Relaxed structures: Fm-3m Rh(111) on P-3m1 Sc2C(0001)

13 cells of Rh(111) on 9 of Sc2C(0001), with [4-1-3] along [11-20]; the film is strained by +3.0% and +3.0% in the plane and −1.5% along its normal. The learned potential PET-MAD placed the film on the substrate, for up to three pairs of terminations. DFT then relaxed up to 6 Å on each side of the interface, with the rest of the substrate held and the rest of the film rigid, and the same atoms of each slab alone.

The interface (C27Rh78Sc54), relaxed in r2SCAN+rVV10:
159
Lattice="9.9667 0 0 -4.9833 8.6314 0 0 0 40.32" pbc="T T F"
Sc 1.676 0.951 6.905
Sc 4.998 0.951 6.905
Sc 8.321 0.951 6.905
Sc 0.015 3.829 6.905
Sc 3.337 3.829 6.905
Sc 6.66 3.829 6.905
Sc -1.646 6.706 6.905
Sc 1.676 6.706 6.905
Sc 4.998 6.706 6.905
C -1.648 2.87 8.069
C 1.675 2.87 8.069
C 4.997 2.87 8.069
C -3.309 5.747 8.069
C 0.013 5.747 8.069
C 3.336 5.747 8.069
C -4.97 8.624 8.069
C -1.648 8.624 8.069
C 1.674 8.624 8.069
Sc 0.016 1.912 9.338
Sc 3.338 1.912 9.338
Sc 6.66 1.912 9.338
Sc -1.645 4.789 9.338
Sc 1.677 4.789 9.338
Sc 4.999 4.789 9.338
Sc -3.306 7.666 9.338
Sc 0.016 7.666 9.338
Sc 3.338 7.666 9.338
Sc 1.661 0.959 12.359
Sc 4.983 0.959 12.359
Sc 8.306 0.959 12.359
Sc 0 3.836 12.359
Sc 3.322 3.836 12.359
Sc 6.645 3.836 12.359
Sc -1.661 6.713 12.359
Sc 1.661 6.713 12.359
Sc 4.983 6.713 12.359
C 0 0 13.594
C 3.322 0 13.594
C 6.645 0 13.594
C -1.661 2.877 13.594
C 1.661 2.877 13.594
C 4.983 2.877 13.594
C -3.322 5.754 13.594
C 0 5.754 13.594
C 3.322 5.754 13.594
Sc 0 1.918 14.829
Sc 3.322 1.918 14.829
Sc 6.645 1.918 14.829
Sc -1.661 4.795 14.829
Sc 1.661 4.795 14.829
Sc 4.983 4.795 14.829
Sc -3.322 7.672 14.829
Sc 0 7.672 14.829
Sc 3.322 7.672 14.829
Sc 1.643 0.956 18.084
Sc 4.961 0.961 18.05
Sc 8.297 0.982 18.085
Sc 6.648 3.849 18.053
Sc 0.006 3.853 18.071
Sc 3.305 3.856 18.056
Sc -1.669 6.713 18.058
Sc 1.641 6.74 18.058
Sc 4.961 6.736 18.073
C 6.616 0.038 19.196
C 9.946 0.012 19.247
C -1.657 2.899 19.217
C 1.677 2.885 19.216
C 4.971 2.893 19.174
C 6.626 5.747 19.191
C 0.002 5.768 19.182
C 3.31 5.78 19.198
C -1.683 8.624 19.197
Sc 3.355 1.894 20.52
Sc 0.029 1.966 20.519
Sc 6.608 1.976 20.52
Sc -1.643 4.836 20.548
Sc 1.667 4.829 20.55
Sc 4.956 4.793 20.513
Sc -3.333 7.61 20.53
Sc -0.02 7.674 20.549
Sc 3.231 7.693 20.531
Rh 4.39 0.456 22.765
Rh 7.106 0.987 22.83
Rh 2.387 2.442 22.833
Rh 5.128 3.049 22.774
Rh 7.755 3.642 22.796
Rh 0.442 4.32 22.785
Rh 3.262 5.021 22.775
Rh 5.937 5.73 22.793
Rh -1.401 6.425 22.752
Rh 1.362 6.985 22.761
Rh 4.089 7.678 22.886
Rh -3.294 8.465 22.875
Rh -0.265 1.692 22.951
Rh -1.026 4.836 24.947
Rh 1.666 5.461 24.941
Rh -0.212 7.47 24.929
Rh 0.169 0.162 25.041
Rh 2.871 0.86 24.982
Rh 5.528 1.482 24.955
Rh 8.17 2.153 25.007
Rh 0.893 2.842 25.007
Rh 3.595 3.492 24.956
Rh 6.284 4.153 24.954
Rh 4.381 6.121 24.977
Rh -2.886 6.829 24.967
Rh 2.454 8.086 24.977
Rh 8.568 0.611 27.123
Rh 1.297 1.287 27.123
Rh 3.984 1.95 27.109
Rh 6.647 2.613 27.114
Rh -0.64 3.281 27.116
Rh 2.058 3.939 27.113
Rh 4.741 4.595 27.109
Rh -2.549 5.27 27.106
Rh 0.135 5.93 27.096
Rh 2.823 6.578 27.11
Rh 5.509 7.244 27.122
Rh -1.769 7.926 27.105
Rh 0.911 8.579 27.105
Rh 4.362 0.393 29.272
Rh 7.046 1.057 29.272
Rh -0.238 1.721 29.272
Rh 2.446 2.385 29.272
Rh 5.129 3.049 29.272
Rh 7.812 3.712 29.272
Rh 0.529 4.376 29.272
Rh 3.212 5.04 29.272
Rh 5.896 5.704 29.272
Rh -1.388 6.368 29.272
Rh 1.296 7.032 29.272
Rh 3.979 7.696 29.272
Rh -3.304 8.36 29.272
Rh 0.148 0.165 31.406
Rh 2.831 0.829 31.406
Rh 5.514 1.493 31.406
Rh 8.198 2.157 31.406
Rh 0.914 2.821 31.406
Rh 3.598 3.485 31.406
Rh 6.281 4.149 31.406
Rh -1.002 4.813 31.406
Rh 1.681 5.477 31.406
Rh 4.364 6.141 31.406
Rh -2.919 6.805 31.406
Rh -0.236 7.469 31.406
Rh 2.448 8.133 31.406
Rh 8.583 0.61 33.495
Rh 1.3 1.274 33.495
Rh 3.983 1.938 33.495
Rh 6.666 2.602 33.495
Rh -0.617 3.266 33.495
Rh 2.066 3.93 33.495
Rh 4.75 4.593 33.495
Rh -2.534 5.257 33.495
Rh 0.15 5.921 33.495
Rh 2.833 6.585 33.495
Rh 5.516 7.249 33.495
Rh -1.767 7.913 33.495
Rh 0.916 8.577 33.495

The strained slab of Fm-3m Rh(111) alone (Rh78), relaxed in r2SCAN+rVV10:
78
Lattice="9.9667 0 0 -4.9833 8.6314 0 0 0 24" pbc="T T F"
Rh 4.366 0.384 6.691
Rh 7.05 1.048 6.691
Rh -0.234 1.712 6.691
Rh 2.45 2.376 6.691
Rh 5.133 3.04 6.691
Rh 7.816 3.704 6.691
Rh 0.533 4.368 6.691
Rh 3.216 5.032 6.691
Rh 5.9 5.696 6.691
Rh -1.384 6.36 6.691
Rh 1.3 7.024 6.691
Rh 3.983 7.688 6.691
Rh -3.3 8.352 6.691
Rh 0.147 0.165 8.78
Rh 2.831 0.829 8.78
Rh 5.514 1.493 8.78
Rh 8.197 2.156 8.78
Rh 0.914 2.821 8.78
Rh 3.597 3.484 8.78
Rh 6.281 4.148 8.78
Rh -1.003 4.812 8.78
Rh 1.681 5.476 8.78
Rh 4.364 6.14 8.78
Rh -2.919 6.804 8.78
Rh -0.236 7.468 8.78
Rh 2.447 8.132 8.78
Rh 8.582 0.608 10.912
Rh 1.298 1.272 10.912
Rh 3.982 1.936 10.912
Rh 6.665 2.6 10.912
Rh -0.618 3.264 10.912
Rh 2.065 3.928 10.912
Rh 4.749 4.592 10.912
Rh -2.535 5.256 10.912
Rh 0.148 5.92 10.912
Rh 2.832 6.584 10.912
Rh 5.515 7.248 10.912
Rh -1.768 7.912 10.912
Rh 0.915 8.576 10.912
Rh 4.365 0.39 13.086
Rh 7.048 1.054 13.086
Rh -0.235 1.718 13.086
Rh 2.448 2.382 13.086
Rh 5.131 3.046 13.086
Rh 7.815 3.71 13.086
Rh 0.531 4.374 13.086
Rh 3.215 5.038 13.086
Rh 5.898 5.702 13.086
Rh -1.385 6.366 13.086
Rh 1.298 7.03 13.086
Rh 3.981 7.693 13.086
Rh -3.302 8.357 13.086
Rh 0.15 0.163 15.22
Rh 2.833 0.826 15.22
Rh 5.517 1.49 15.22
Rh 8.2 2.154 15.22
Rh 0.917 2.818 15.22
Rh 3.6 3.482 15.22
Rh 6.284 4.146 15.22
Rh -1 4.81 15.22
Rh 1.684 5.474 15.22
Rh 4.367 6.138 15.22
Rh -2.917 6.802 15.22
Rh -0.233 7.466 15.22
Rh 2.45 8.13 15.22
Rh 8.585 0.607 17.309
Rh 1.302 1.271 17.309
Rh 3.986 1.935 17.309
Rh 6.669 2.599 17.309
Rh -0.614 3.263 17.309
Rh 2.069 3.927 17.309
Rh 4.752 4.591 17.309
Rh -2.531 5.255 17.309
Rh 0.152 5.919 17.309
Rh 2.835 6.583 17.309
Rh 5.519 7.247 17.309
Rh -1.764 7.911 17.309
Rh 0.919 8.575 17.309
